Relaxed structures: Ti2W7

In Ti2W7, every Ti atom was replaced by Mo or Ta. Each began in the structure of Ti2W7, and the atoms and the lattice relaxed within its symmetry.

Ti2W7 (P-3m1), relaxed in optB88-vdW (VASP):
{"group": "P-3m1", "cell": {"a": 4.487, "c": 8.245}, "sites": [["Ti", "2d", "1/3", "2/3", 0.2208], ["W", "1a", 0, 0, 0], ["W", "2c", 0, 0, 0.3354], ["W", "2d", "1/3", "2/3", 0.5607], ["W", "2d", "1/3", "2/3", 0.8877]]}

Ti2W7 (P-3m1), relaxed in r2SCAN-L (VASP):
{"group": "P-3m1", "cell": {"a": 4.497, "c": 8.218}, "sites": [["Ti", "2d", "1/3", "2/3", 0.2208], ["W", "1a", 0, 0, 0], ["W", "2c", 0, 0, 0.3354], ["W", "2d", "1/3", "2/3", 0.5613], ["W", "2d", "1/3", "2/3", 0.8875]]}

Ta2W7 (P-3m1), relaxed in optB88-vdW (VASP):
{"group": "P-3m1", "cell": {"a": 4.533, "c": 8.348}, "sites": [["Ta", "2d", "1/3", "2/3", 0.2221], ["W", "1a", 0, 0, 0], ["W", "2c", 0, 0, 0.3363], ["W", "2d", "1/3", "2/3", 0.5589], ["W", "2d", "1/3", "2/3", 0.8882]]}

Ta2W7 (P-3m1), relaxed in r2SCAN-L (VASP):
{"group": "P-3m1", "cell": {"a": 4.528, "c": 8.347}, "sites": [["Ta", "2d", "1/3", "2/3", 0.2221], ["W", "1a", 0, 0, 0], ["W", "2c", 0, 0, 0.3364], ["W", "2d", "1/3", "2/3", 0.559], ["W", "2d", "1/3", "2/3", 0.8881]]}

Mo2W7 (P-3m1), held on the lattice of Ti2W7, relaxed in r2SCAN (our DFT code):
{"group": "P-3m1", "cell": {"a": 4.48, "c": 8.184}, "sites": [["Mo", "2d", "1/3", "2/3", 0.2219], ["W", "1a", 0, 0, 0], ["W", "2c", 0, 0, 0.3332], ["W", "2d", "1/3", "2/3", 0.5553], ["W", "2d", "1/3", "2/3", 0.8886]]}

Mo2W7 (P-3m1), held on the lattice of Ti2W7, relaxed in PBEsol (our DFT code):
{"group": "P-3m1", "cell": {"a": 4.446, "c": 8.16}, "sites": [["Mo", "2d", "1/3", "2/3", 0.2219], ["W", "1a", 0, 0, 0], ["W", "2c", 0, 0, 0.3332], ["W", "2d", "1/3", "2/3", 0.5554], ["W", "2d", "1/3", "2/3", 0.8886]]}
